Relaxed point defects in ZnCd2SeTe2 (Imm2)

Each is one defect in a periodic cell, named by the atoms that it adds and removes. Nearby atoms may have rearranged, and its site needn't be the most stable one. Unless it was free, the lattice is the bulk crystal's, which may come from another functional.

Cd in place of one Se atom (Cd17Se7Te16Zn8, charge +3, atomic moments summing to 0.5 μB), relaxed in r2SCAN:
48
Lattice="0 -8.7981 6.256 0 8.7981 6.256 -13.3648 0 0" pbc="T T T"
Cd -2.154 -2.117 2.732
Cd -11.148 -2.272 2.841
Zn -6.687 -2.174 3.134
Zn -6.731 2.2 3.138
Cd -2.339 2.2 3.096
Cd -10.683 2.2 3.266
Se -6.704 -4.397 4.318
Se -6.679 0.021 4.363
Se -6.68 4.378 4.363
Te -11.25 -0.09 4.621
Te -2.111 -0.068 4.624
Te -11.251 4.491 4.621
Te -2.111 4.468 4.625
Te -11.232 -4.44 4.664
Te -2.135 -4.375 4.662
Zn -13.312 -3.582 5.844
Zn -13.311 7.981 5.844
Cd -8.734 -4.334 5.995
Cd -4.717 -4.305 6.009
Cd -8.755 0.003 6.02
Cd -4.607 0.034 5.997
Cd -8.756 4.397 6.019
Cd -4.608 4.367 5.997
Zn -13.357 0.133 6.17
Zn -13.357 4.267 6.172
Cd -1.668 -6.597 6.549
Se -13.353 2.2 7.486
Te -8.694 -6.598 7.65
Se -13.332 -1.942 7.565
Se -13.331 6.342 7.566
Te -4.65 -6.598 7.68
Te -8.731 -2.191 7.751
Te -4.617 -2.153 7.762
Te -8.812 2.2 7.761
Te -4.565 2.2 7.772
Te -8.731 6.59 7.752
Te -4.618 6.555 7.762
Cd -2.154 -2.281 8.989
Cd -2.088 2.2 9.047
Cd -11.148 -2.127 9.095
Cd -11.275 2.2 9.099
Zn -6.697 2.2 9.315
Zn -6.687 -2.224 9.39
Se -6.703 -0.001 10.574
Te -11.231 0.041 10.919
Te -2.134 -0.022 10.919
Cd -8.734 -0.065 12.251
Cd -4.716 -0.093 12.264

Cd in place of one Se atom (Cd17Se7Te16Zn8, charge -1, atomic moments summing to 0.5 μB), relaxed in r2SCAN:
48
Lattice="0 -8.7981 6.256 0 8.7981 6.256 -13.3648 0 0" pbc="T T T"
Zn -13.044 -0.112 0.174
Cd -11.814 2.23 1.661
Cd -2.028 -2.203 2.884
Cd -11.203 -2.089 2.927
Cd -2.437 2.185 2.992
Zn -6.696 -2.192 3.06
Zn -6.903 2.2 3.135
Se -6.609 -4.394 4.341
Se -6.765 -0.018 4.39
Te -11.347 0.256 4.4
Te -11.341 4.156 4.41
Se -6.765 4.418 4.391
Te -11.131 -4.341 4.575
Te -1.95 -4.414 4.739
Te -2.164 -0.047 4.693
Te -2.159 4.433 4.68
Cd -8.973 0.017 5.912
Cd -8.969 4.386 5.919
Cd -8.669 -4.436 6.008
Cd -4.513 -4.414 6.014
Cd -4.664 -0.027 6.017
Cd -4.658 4.426 6.012
Zn -13.293 0.058 6.146
Zn -13.295 4.34 6.145
Zn -13.01 -4.293 6.43
Cd -1.099 -6.597 6.967
Se -13.279 -2.07 7.517
Se -13.357 2.2 7.506
Se -13.287 6.465 7.521
Te -8.786 -2.181 7.7
Te -8.8 2.198 7.731
Te -8.78 6.587 7.698
Te -8.949 -6.597 7.763
Te -4.884 -6.599 7.768
Te -4.54 -2.21 7.794
Te -4.543 2.201 7.762
Te -4.536 6.605 7.796
Cd -2.028 -2.205 9.128
Cd -11.264 2.201 9.138
Cd -11.206 -2.3 9.192
Cd -2.069 2.198 9.171
Zn -6.699 -2.206 9.316
Zn -6.677 2.2 9.314
Se -6.609 -0.005 10.597
Te -11.143 -0.045 10.85
Te -1.96 0.001 10.979
Cd -8.667 0.042 12.264
Cd -4.513 0.012 12.272

Cd in place of one Se atom (Cd17Se7Te16Zn8, charge -3, atomic moments summing to 0.5 μB), relaxed in r2SCAN:
48
Lattice="0 -8.7981 6.256 0 8.7981 6.256 -13.3648 0 0" pbc="T T T"
Zn -13.292 0.05 0.242
Te -9.034 2.2 1.566
Te -4.392 2.2 1.575
Zn -6.716 2.2 2.826
Cd -11.262 -2.057 2.907
Cd -2.118 -2.108 2.852
Zn -6.707 -2.19 3.068
Cd -0.369 2.202 3.566
Se -6.701 -4.417 4.346
Se -6.729 -0.028 4.345
Se -6.73 4.428 4.345
Te -11.286 -4.314 4.552
Te -2.076 -4.322 4.59
Te -11.318 0.19 4.564
Te -11.318 4.212 4.564
Te -2.132 0.056 4.662
Te -2.131 4.346 4.664
Cd -8.88 -0.027 5.943
Cd -8.881 4.426 5.943
Cd -8.828 -4.492 5.976
Cd -4.572 -4.496 5.969
Cd -4.628 -0.016 5.972
Cd -4.629 4.416 5.972
Zn -13.348 -0.05 6.239
Zn -13.348 4.45 6.241
Zn -13.291 -4.447 6.5
Cd -1.467 -6.598 7.229
Cd -11.971 -6.599 7.501
Se -13.354 -2.143 7.528
Se -0.017 2.2 7.504
Se -13.353 6.544 7.529
Te -8.807 -2.233 7.712
Te -4.607 -2.241 7.716
Te -8.803 2.2 7.719
Te -4.58 2.2 7.742
Te -8.807 6.633 7.712
Te -4.606 6.641 7.717
Cd -2.119 -2.29 9.107
Cd -11.262 -2.341 9.162
Cd -11.281 2.199 9.151
Cd -2.093 2.2 9.176
Zn -6.708 -2.208 9.323
Zn -6.699 2.2 9.311
Se -6.701 0.018 10.602
Te -11.285 -0.085 10.808
Te -2.077 -0.076 10.845
Cd -8.828 0.094 12.233
Cd -4.572 0.097 12.225

Cd in place of one Te atom (Cd17Se8Te15Zn8, charge +4), relaxed in r2SCAN:
48
Lattice="0 -8.7981 6.256 0 8.7981 6.256 -13.3648 0 0" pbc="T T T"
Cd -2.17 2.289 2.74
Cd -11.449 -2.293 2.832
Zn -6.534 -2.404 2.921
Cd -2.062 -2.213 2.897
Cd -8.921 -0.128 3.181
Cd -11.946 2.272 3.215
Zn -6.136 2.313 3.438
Se -6.61 -4.416 4.329
Se -6.61 0.082 4.403
Se -6.609 4.491 4.355
Te -2.06 0.077 4.504
Te -11.31 -4.422 4.624
Te -2.103 -4.39 4.597
Te -2.097 4.402 4.568
Te -11.282 4.517 4.612
Te -11.245 -0.011 4.666
Cd -8.799 -3.985 5.609
Cd -8.781 4.126 5.732
Cd -4.528 -4.324 5.967
Cd -4.497 4.469 6.014
Cd -4.332 0.05 6.117
Zn -0.064 -4.308 6.201
Zn -0.058 4.433 6.198
Cd -8.619 0.041 6.33
Zn -0.26 0.056 6.373
Se -0.051 -6.557 7.383
Se -0.062 6.622 7.429
Se -0.038 -2.142 7.454
Se -0.012 2.247 7.456
Te -4.645 -6.573 7.641
Te -4.498 -2.186 7.716
Te -4.55 2.277 7.734
Te -8.801 6.549 7.668
Te -4.478 6.673 7.711
Te -8.785 -2.313 7.803
Te -8.815 2.328 7.825
Cd -11.334 -2.11 9.05
Cd -11.329 2.211 9.089
Cd -2.087 2.237 9.108
Cd -2.072 -2.163 9.167
Zn -6.571 -2.14 9.235
Zn -6.632 2.217 9.277
Se -6.608 0.024 10.523
Te -2.106 0.052 10.842
Te -11.326 0.053 10.864
Cd -8.803 -0.432 11.755
Cd -4.551 0.003 12.185
Zn -0.072 -0.002 12.465

Cd in place of one Te atom (Cd17Se8Te15Zn8, charge -2), relaxed in r2SCAN:
48
Lattice="0 -8.7981 6.256 0 8.7981 6.256 -13.3648 0 0" pbc="T T T"
Te -8.761 -1.766 1.362
Te -4.537 -2.098 1.535
Cd -8.819 2.198 1.875
Cd -11.165 -2.055 2.841
Cd -11.283 2.171 2.755
Cd -2.178 2.197 2.779
Cd -2.059 -2.135 2.905
Zn -6.738 -2.099 3.04
Zn -6.765 2.234 3.225
Se -6.653 -4.361 4.205
Te -11.271 -4.345 4.519
Se -6.639 -0.073 4.505
Se -6.631 4.499 4.519
Te -2.137 -4.388 4.596
Te -11.261 0.026 4.738
Te -2.079 0.044 4.661
Te -11.257 4.347 4.724
Te -2.079 4.352 4.659
Cd -8.758 -5.168 5.693
Cd -4.649 -4.447 5.952
Cd -8.771 -0.213 6.101
Cd -4.529 -0.097 6.054
Cd -4.519 4.498 6.069
Cd -8.78 4.61 6.101
Zn -13.361 -4.446 6.151
Zn -13.354 -0.084 6.277
Zn -13.347 4.479 6.267
Se -0.088 -6.603 7.444
Se -13.35 -2.303 7.516
Se -0.016 2.199 7.473
Se -13.346 6.693 7.515
Te -8.757 -2.635 7.617
Te -8.788 2.198 7.697
Te -4.524 2.198 7.698
Te -4.658 -6.596 7.777
Te -4.537 -2.295 7.781
Cd -11.164 -2.363 9.091
Cd -11.289 2.197 9.094
Cd -2.077 2.197 9.119
Cd -2.064 -2.266 9.16
Zn -6.652 2.199 9.244
Zn -6.734 -2.284 9.29
Se -6.663 -0.032 10.469
Te -11.283 -0.07 10.764
Te -2.142 -0.015 10.855
Cd -8.788 0.767 11.948
Cd -4.655 0.049 12.21
Zn 0.001 0.041 12.409

Cd in place of one Te atom (Cd17Se8Te15Zn8, charge -4), relaxed in r2SCAN:
48
Lattice="0 -8.7981 6.256 0 8.7981 6.256 -13.3648 0 0" pbc="T T T"
Te -4.903 2.201 1.679
Cd -10.303 2.348 2.199
Zn -7.675 3.411 2.43
Cd -2.172 2.173 2.461
Cd -7.855 0.832 2.576
Cd -2.1 -2.181 2.925
Cd -11.257 -2.115 2.935
Zn -6.757 -2.485 3.08
Se -6.703 -4.572 4.341
Te -11.316 0.188 4.535
Se -6.748 4.722 4.466
Te -11.2 -4.362 4.623
Se -6.709 -0.552 4.625
Te -2.066 0.083 4.584
Te -11.335 4.196 4.58
Te -2.076 4.265 4.593
Te -2.13 -4.438 4.657
Cd -4.554 4.466 5.915
Cd -4.654 -4.536 6.033
Cd -8.972 -0.134 6.047
Cd -4.49 -0.116 5.981
Cd -8.935 4.473 5.998
Zn -13.336 -8.673 6.233
Cd -8.809 -7.998 6.151
Zn -13.295 -4.546 6.214
Zn -13.302 -0.096 6.2
Zn -13.333 4.451 6.234
Cd -8.749 -5.156 6.252
Se -0.011 -2.296 7.507
Se -0.009 2.172 7.513
Se -0.022 6.663 7.516
Se -13.118 -6.603 7.605
Te -4.583 2.187 7.64
Te -8.862 -2.317 7.739
Te -8.811 2.184 7.685
Te -8.83 6.663 7.714
Te -4.557 -2.275 7.792
Te -4.58 6.603 7.768
Cd -2.128 2.17 9.106
Cd -11.269 -2.327 9.21
Cd -2.08 -2.266 9.193
Cd -11.273 2.189 9.176
Zn -6.768 -2.029 9.327
Zn -6.683 2.142 9.277
Se -6.712 0.058 10.597
Te -11.254 -0.067 10.877
Te -2.159 -0.006 10.926
Cd -4.684 0.108 12.317

Cd in place of one Te atom (Cd17Se8Te15Zn8, charge +3, atomic moments summing to 0.5 μB), relaxed in r2SCAN:
48
Lattice="0 -8.7981 6.256 0 8.7981 6.256 -13.3648 0 0" pbc="T T T"
Cd -8.961 0.613 2.645
Cd -11.392 -2.293 2.847
Cd -2.145 2.249 2.813
Cd -2.072 -2.219 2.893
Zn -6.555 -2.286 3.01
Cd -11.725 2.221 3.129
Zn -6.234 2.256 3.398
Se -6.618 -4.408 4.329
Se -6.7 0.009 4.363
Se -6.653 4.441 4.367
Te -11.313 -4.456 4.626
Te -2.106 -4.405 4.616
Te -2.088 0.035 4.551
Te -2.104 4.414 4.584
Te -11.246 4.471 4.627
Te -11.186 -0.074 4.65
Cd -8.806 -3.994 5.629
Cd -8.768 4.303 5.919
Cd -4.546 -4.34 5.988
Cd -4.468 0.033 6.035
Cd -4.529 4.424 6.006
Zn -0.054 -4.339 6.227
Cd -8.706 -0.008 6.187
Zn -0.093 0.048 6.236
Zn -0.033 4.4 6.189
Se -0.037 -6.585 7.43
Se -0.015 -2.149 7.449
Se -0.004 2.217 7.452
Se -0.039 6.588 7.451
Te -4.621 -6.589 7.678
Te -4.525 -2.176 7.725
Te -4.559 2.229 7.74
Te -4.507 6.624 7.722
Te -8.793 -2.301 7.806
Te -8.795 2.251 7.797
Te -8.798 6.613 7.788
Cd -11.33 -2.156 9.087
Cd -2.07 -2.161 9.139
Cd -11.303 2.184 9.075
Cd -2.081 2.216 9.105
Zn -6.599 -2.178 9.269
Zn -6.65 2.194 9.299
Se -6.628 0.002 10.573
Te -11.319 0.03 10.881
Te -2.105 0.035 10.862
Cd -8.809 -0.337 11.899
Cd -4.551 -0.021 12.222
Zn -0.064 -0.024 12.488

Cd in place of one Te atom (Cd17Se8Te15Zn8, charge -3, atomic moments summing to 0.5 μB), relaxed in r2SCAN:
48
Lattice="0 -8.7981 6.256 0 8.7981 6.256 -13.3648 0 0" pbc="T T T"
Te -4.697 2.215 1.629
Cd -10.492 2.298 2.12
Zn -7.283 3.211 2.291
Cd -2.086 2.186 2.667
Cd -2.08 -2.204 2.829
Cd -11.241 -2.154 2.911
Cd -8.136 0.872 2.931
Zn -6.756 -2.505 3.069
Se -6.734 -4.581 4.359
Se -6.723 4.677 4.393
Te -11.315 0.139 4.537
Te -11.269 4.169 4.51
Te -11.159 -4.373 4.64
Te -2.129 -4.411 4.613
Te -2.063 0.016 4.576
Te -2.074 4.315 4.616
Se -6.701 -0.616 4.662
Cd -4.583 4.456 5.917
Cd -4.641 -4.478 6.005
Cd -4.482 -0.097 5.997
Cd -8.876 4.513 5.962
Cd -8.971 -0.145 6.078
Zn -13.317 -4.506 6.159
Zn -13.306 -0.096 6.203
Zn -13.293 4.374 6.192
Cd -8.94 -7.937 6.263
Cd -8.723 -5.025 6.38
Se -13.223 -6.61 7.519
Se -0.019 -2.282 7.496
Se -13.361 2.161 7.504
Se -13.34 6.613 7.456
Te -8.8 2.209 7.659
Te -4.586 2.191 7.652
Te -8.805 6.751 7.685
Te -8.877 -2.315 7.778
Te -4.596 -2.247 7.817
Te -4.592 6.601 7.752
Cd -2.128 2.177 9.097
Cd -11.3 -2.303 9.208
Cd -2.101 -2.25 9.158
Cd -11.248 2.207 9.157
Zn -6.694 2.142 9.284
Zn -6.798 -1.991 9.39
Se -6.817 0.11 10.69
Te -11.258 -0.044 10.856
Te -2.184 -0.01 10.899
Cd -4.697 0.091 12.295
Zn -13.362 0.084 12.427

Zn in place of one Se atom (Cd16Se7Te16Zn9, charge +2), relaxed in r2SCAN:
48
Lattice="0 -8.7981 6.256 0 8.7981 6.256 -13.3648 0 0" pbc="T T T"
Cd -11.199 -2.282 2.83
Cd -2.199 -2.2 2.84
Cd -2.04 2.201 2.777
Zn -6.678 -2.194 3.124
Zn -6.69 2.199 3.089
Cd -10.735 2.198 3.25
Se -6.694 -4.405 4.344
Se -6.692 0.014 4.351
Se -6.693 4.384 4.351
Te -2.102 0.015 4.548
Te -11.267 -0.097 4.622
Te -2.103 4.386 4.551
Te -11.267 4.494 4.621
Te -11.267 -4.437 4.683
Te -2.162 -4.428 4.68
Zn -0.014 -3.654 5.902
Cd -4.581 0.049 5.945
Cd -4.583 4.349 5.946
Zn -0.01 8.055 5.904
Cd -8.745 -4.337 6.001
Cd -8.759 0 6.007
Cd -8.76 4.398 6.006
Cd -4.699 -4.382 6.072
Zn -0.033 0.112 6.161
Zn -0.034 4.284 6.162
Zn -1.078 -6.565 6.599
Se -13.362 2.198 7.479
Se -0.03 -1.953 7.571
Se -0.027 6.351 7.571
Te -8.729 -6.6 7.662
Te -4.616 -2.14 7.733
Te -4.619 6.538 7.731
Te -4.599 -6.6 7.767
Te -8.757 -2.181 7.764
Te -8.824 2.199 7.759
Te -4.569 2.199 7.758
Te -8.757 6.579 7.763
Cd -2.199 -2.191 9.105
Cd -11.201 -2.121 9.084
Cd -11.292 2.197 9.109
Cd -2.091 2.198 9.062
Zn -6.696 2.199 9.32
Zn -6.677 -2.205 9.38
Se -6.693 0.006 10.599
Te -11.263 0.033 10.938
Te -2.157 0.038 10.948
Cd -8.743 -0.064 12.256
Cd -4.698 -0.018 12.327

Zn in place of one Se atom (Cd16Se7Te16Zn9, charge +4), relaxed in r2SCAN:
48
Lattice="0 -8.7981 6.256 0 8.7981 6.256 -13.3648 0 0" pbc="T T T"
Cd -2.112 -2.05 2.637
Cd -11.098 -2.286 2.876
Zn -6.695 -2.159 3.161
Cd -10.657 2.197 3.248
Zn -6.825 2.201 3.217
Cd -2.612 2.205 3.382
Se -6.695 -4.395 4.316
Se -6.637 0.037 4.38
Se -6.637 4.365 4.379
Te -11.212 -0.088 4.618
Te -11.212 4.483 4.616
Te -11.191 -4.461 4.673
Te -2.086 -4.356 4.688
Te -2.073 -0.134 4.667
Te -2.075 4.543 4.668
Zn -2.633 -6.597 5.867
Zn -13.238 -3.604 5.879
Zn -13.236 8.009 5.885
Cd -8.71 -4.323 6.012
Cd -4.739 -4.183 5.995
Cd -8.734 0.009 6.031
Cd -4.582 0.026 6.03
Cd -8.734 4.389 6.031
Cd -4.584 4.377 6.031
Zn -13.292 0.132 6.18
Zn -13.292 4.265 6.179
Se -13.304 2.199 7.483
Te -8.654 -6.599 7.642
Te -4.547 -6.598 7.622
Se -13.272 -1.94 7.575
Se -13.268 6.338 7.575
Te -8.705 -2.185 7.759
Te -4.609 -2.134 7.81
Te -8.783 2.199 7.765
Te -4.534 2.201 7.792
Te -4.611 6.535 7.81
Te -8.705 6.581 7.759
Cd -2.115 -2.336 8.899
Cd -2.043 2.199 8.993
Cd -11.101 -2.12 9.126
Cd -11.235 2.199 9.103
Zn -6.683 2.2 9.316
Zn -6.694 -2.237 9.415
Se -6.696 -0.002 10.572
Te -2.086 -0.041 10.948
Te -11.188 0.057 10.926
Cd -4.739 -0.215 12.25
Cd -8.71 -0.08 12.268

Zn in place of one Se atom (Cd16Se7Te16Zn9, charge -2), relaxed in r2SCAN:
48
Lattice="0 -8.7981 6.256 0 8.7981 6.256 -13.3648 0 0" pbc="T T T"
Zn -13.102 0.011 0.478
Cd -11.585 2.19 1.814
Cd -2.434 2.191 2.784
Cd -2.049 -2.259 2.919
Cd -11.257 -2.149 2.931
Zn -6.694 -2.169 3.006
Zn -6.831 2.199 3.131
Se -6.632 -4.374 4.288
Se -6.752 -0.003 4.383
Te -11.321 0.219 4.413
Te -11.324 4.182 4.412
Se -6.753 4.401 4.384
Te -11.263 -4.351 4.636
Te -2.157 0.005 4.624
Te -2.157 4.387 4.621
Te -1.932 -4.413 4.738
Cd -8.742 -4.4 5.901
Cd -4.491 -4.403 5.913
Cd -8.961 0.009 5.923
Cd -8.964 4.391 5.922
Cd -4.617 -0.034 5.997
Cd -4.615 4.431 5.993
Zn -13.31 0.073 6.136
Zn -13.313 4.33 6.137
Zn -13.088 -4.401 6.73
Zn -0.658 -6.586 7.317
Se -13.324 -2.025 7.516
Se -0.001 2.201 7.499
Se -13.326 6.43 7.516
Te -8.811 -6.597 7.666
Te -4.875 -6.599 7.664
Te -8.814 -2.203 7.693
Te -8.83 2.201 7.732
Te -4.532 2.2 7.742
Te -8.814 6.603 7.691
Te -4.54 6.634 7.749
Te -4.537 -2.235 7.754
Cd -11.258 -2.246 9.191
Cd -2.045 -2.144 9.179
Cd -11.291 2.2 9.186
Cd -2.066 2.199 9.211
Zn -6.694 -2.231 9.263
Zn -6.678 2.201 9.265
Se -6.633 -0.023 10.542
Te -11.265 -0.043 10.894
Te -1.936 0.014 10.992
Cd -8.743 0.005 12.156
Cd -4.494 0.005 12.167

Zn in place of one Se atom (Cd16Se7Te16Zn9, charge -4), relaxed in r2SCAN:
48
Lattice="0 -8.7981 6.256 0 8.7981 6.256 -13.3648 0 0" pbc="T T T"
Te -9.102 2.2 1.599
Cd -12.116 2.2 1.769
Zn -6.615 2.201 2.574
Cd -2.095 -2.081 2.761
Cd -11.268 -2.051 2.937
Zn -6.701 -2.184 3.13
Cd -1.021 2.198 3.465
Se -6.724 -0.014 4.335
Se -6.725 4.414 4.335
Se -6.69 -4.437 4.382
Te -11.273 -4.347 4.542
Te -2.068 -4.291 4.473
Te -11.275 0.189 4.588
Te -11.276 4.211 4.588
Te -2.165 -0.096 4.797
Te -2.166 4.495 4.797
Cd -4.489 -4.521 5.931
Cd -8.865 -0.065 5.944
Cd -8.867 4.466 5.944
Cd -8.845 -4.509 6.001
Cd -4.686 -0.058 6.012
Cd -4.686 4.459 6.011
Zn -13.292 -0.091 6.26
Zn -13.292 4.492 6.26
Zn -13.307 -8.566 6.417
Zn -13.307 -4.628 6.419
Zn -1.231 -6.598 7.132
Se -13.304 -2.238 7.49
Se -13.355 2.2 7.473
Se -13.304 6.639 7.489
Te -4.638 -2.299 7.728
Te -8.789 -2.243 7.748
Te -8.765 2.2 7.697
Te -4.585 2.201 7.725
Te -8.787 6.646 7.748
Te -4.637 6.698 7.728
Te -4.125 -6.598 7.801
Cd -2.096 -2.319 9.017
Cd -11.251 2.2 9.107
Cd -2.07 2.198 9.136
Cd -11.268 -2.347 9.193
Zn -6.689 2.2 9.315
Zn -6.702 -2.213 9.386
Se -6.69 0.039 10.638
Te -2.069 -0.11 10.73
Te -11.272 -0.052 10.798
Cd -4.49 0.122 12.189
Cd -8.844 0.112 12.257

Zn in place of one Se atom (Cd16Se7Te16Zn9, charge +3, atomic moments summing to 0.5 μB), relaxed in r2SCAN:
48
Lattice="0 -8.7981 6.256 0 8.7981 6.256 -13.3648 0 0" pbc="T T T"
Cd -11.145 -2.281 2.844
Cd -2.154 -2.151 2.779
Cd -2.203 2.2 2.903
Zn -6.681 -2.174 3.122
Zn -6.738 2.2 3.158
Cd -10.671 2.2 3.267
Se -6.696 -4.393 4.316
Se -6.665 0.019 4.365
Se -6.666 4.381 4.365
Te -11.236 -0.091 4.62
Te -2.087 -0.019 4.577
Te -2.088 4.419 4.577
Te -11.238 4.491 4.618
Te -11.228 -4.438 4.679
Te -2.115 -4.441 4.75
Zn -13.296 -3.578 5.882
Zn -13.294 7.979 5.881
Cd -8.724 -4.334 5.996
Cd -4.73 -4.283 6.025
Cd -8.743 0.002 6.023
Cd -4.57 0.053 5.974
Cd -4.571 4.346 5.974
Cd -8.745 4.397 6.022
Zn -13.352 0.145 6.157
Zn -13.353 4.255 6.157
Zn -2.02 -6.596 6.449
Se -13.34 2.2 7.491
Se -13.339 -1.911 7.58
Se -13.338 6.312 7.58
Te -8.683 -6.598 7.653
Te -4.674 -6.597 7.662
Te -8.729 -2.192 7.752
Te -4.597 -2.127 7.762
Te -8.804 2.199 7.764
Te -4.545 2.2 7.78
Te -4.598 6.525 7.762
Te -8.729 6.591 7.752
Cd -2.154 -2.246 9.037
Cd -11.145 -2.118 9.097
Cd -11.267 2.2 9.113
Cd -2.07 2.2 9.053
Zn -6.687 2.2 9.314
Zn -6.68 -2.225 9.378
Se -6.697 -0.006 10.571
Te -11.225 0.038 10.932
Te -2.113 0.045 11.007
Cd -8.723 -0.066 12.253
Cd -4.729 -0.114 12.281

Zn in place of one Se atom (Cd16Se7Te16Zn9, charge +1, atomic moments summing to 0.5 μB), relaxed in r2SCAN:
48
Lattice="0 -8.7981 6.256 0 8.7981 6.256 -13.3648 0 0" pbc="T T T"
Cd -11.275 -2.252 2.784
Cd -2.163 -2.27 2.832
Cd -2.219 2.117 2.889
Zn -6.682 -2.2 3.057
Zn -6.637 2.2 3.054
Cd -10.756 2.232 3.219
Se -6.718 -4.398 4.313
Se -6.685 0.008 4.321
Se -6.686 4.39 4.321
Te -2.092 4.374 4.526
Te -11.313 -4.378 4.646
Te -2.127 -4.417 4.64
Te -11.272 -0.075 4.596
Te -2.102 -0.064 4.586
Te -11.273 4.514 4.626
Cd -4.636 -4.385 5.942
Cd -8.807 -4.331 5.943
Cd -4.577 4.369 5.932
Cd -8.761 -0.008 5.98
Cd -4.6 0.01 5.964
Cd -8.751 4.418 5.994
Zn -0.013 0.1 6.186
Zn -0.043 4.308 6.18
Zn -0.035 -4.15 6.258
Zn -0.154 8.581 6.284
Zn -0.24 -6.572 7.065
Se -0.025 -2.031 7.495
Se -0.02 2.203 7.492
Se -0.056 6.443 7.489
Te -8.708 -6.581 7.648
Te -4.575 -6.611 7.664
Te -4.614 -2.202 7.7
Te -8.845 2.202 7.728
Te -4.583 2.198 7.723
Te -8.792 6.616 7.733
Te -4.602 6.57 7.697
Te -8.819 -2.187 7.75
Cd -2.158 -2.194 9.061
Cd -11.287 -2.082 9.102
Cd -11.298 2.212 9.145
Cd -2.125 2.189 9.117
Zn -6.695 -2.201 9.312
Zn -6.714 2.198 9.285
Se -6.739 0.001 10.568
Te -2.172 -0.029 10.856
Te -11.379 0.053 10.961
Cd -8.837 -0.025 12.19
Cd -4.661 -0.041 12.201

Zn in place of one Se atom (Cd16Se7Te16Zn9, charge -3, atomic moments summing to 0.5 μB), loosely relaxed in r2SCAN:
48
Lattice="0 -8.7981 6.256 0 8.7981 6.256 -13.3648 0 0" pbc="T T T"
Zn -13.055 0.105 0.368
Cd -12.02 2.2 1.942
Cd -2.076 -2.205 2.845
Cd -11.251 -2.089 2.924
Zn -6.817 2.201 2.914
Cd -1.936 2.199 2.936
Zn -6.693 -2.187 3.062
Se -6.648 -4.409 4.344
Se -6.742 -0.008 4.353
Se -6.743 4.408 4.353
Te -11.301 0.219 4.494
Te -11.302 4.181 4.492
Te -1.993 -4.362 4.643
Te -11.217 -4.336 4.58
Te -2.137 -0.043 4.696
Te -2.137 4.442 4.696
Cd -8.915 -0.019 5.934
Cd -8.916 4.419 5.934
Cd -8.76 -4.482 5.977
Cd -4.493 -4.472 5.952
Cd -4.637 -0.034 5.982
Cd -4.637 4.434 5.982
Zn -13.291 0.014 6.197
Zn -13.292 4.385 6.197
Zn -13.055 -4.504 6.623
Zn -0.938 -6.599 6.899
Se -13.311 -2.116 7.503
Se -13.358 2.2 7.508
Se -13.311 6.515 7.503
Te -8.789 -2.22 7.709
Te -4.583 -2.246 7.731
Te -8.792 2.2 7.721
Te -4.56 2.2 7.73
Te -8.789 6.62 7.709
Te -4.584 6.646 7.731
Te -9.024 -6.597 7.791
Te -4.614 -6.598 7.806
Cd -2.076 -2.193 9.102
Cd -11.251 -2.309 9.179
Cd -11.263 2.2 9.166
Cd -2.081 2.2 9.189
Zn -6.693 -2.211 9.317
Zn -6.681 2.201 9.305
Se -6.648 0.011 10.6
Te -11.216 -0.063 10.836
Te -1.993 -0.036 10.899
Cd -8.76 0.084 12.233
Cd -4.494 0.075 12.208

Zn in place of one Te atom (Cd16Se8Te15Zn9, charge +2), relaxed in r2SCAN:
48
Lattice="0 -8.7981 6.256 0 8.7981 6.256 -13.3648 0 0" pbc="T T T"
Te -8.794 -2.069 1.483
Cd -11.284 -2.224 2.838
Cd -2.078 -2.217 2.9
Cd -2.127 2.2 2.872
Zn -6.666 -2.155 3.016
Cd -11.848 2.199 3.249
Zn -6.275 2.2 3.464
Se -6.648 -4.383 4.283
Se -6.709 0.006 4.392
Se -6.71 4.393 4.392
Te -11.285 -4.425 4.622
Te -2.091 -4.422 4.625
Te -2.128 -0.001 4.612
Te -2.129 4.4 4.611
Te -11.23 -0.068 4.653
Te -11.231 4.467 4.653
Cd -8.796 -4.385 5.825
Cd -4.565 -4.304 5.933
Cd -4.575 -0.009 6.021
Cd -4.577 4.407 6.021
Cd -8.776 -0.018 6.083
Cd -8.776 4.417 6.083
Zn -0.012 -4.346 6.23
Zn -0.015 -0.012 6.202
Zn -0.016 4.411 6.202
Zn -0.012 8.745 6.23
Zn -7.448 -6.599 6.768
Se -0.055 -6.599 7.446
Se -0.012 2.2 7.444
Se -0.017 -2.182 7.494
Se -0.017 6.581 7.494
Te -4.666 -6.598 7.672
Te -8.794 -2.331 7.739
Te -4.549 2.199 7.739
Te -4.546 -2.204 7.76
Te -8.823 2.2 7.786
Te -4.545 6.604 7.76
Cd -11.284 -2.175 9.094
Cd -11.331 2.2 9.099
Cd -2.071 2.2 9.101
Cd -2.079 -2.182 9.156
Zn -6.667 -2.244 9.272
Zn -6.663 2.199 9.261
Se -6.648 -0.016 10.539
Te -11.285 0.026 10.878
Te -2.09 0.023 10.881
Cd -8.796 -0.014 12.081
Cd -4.564 -0.095 12.189
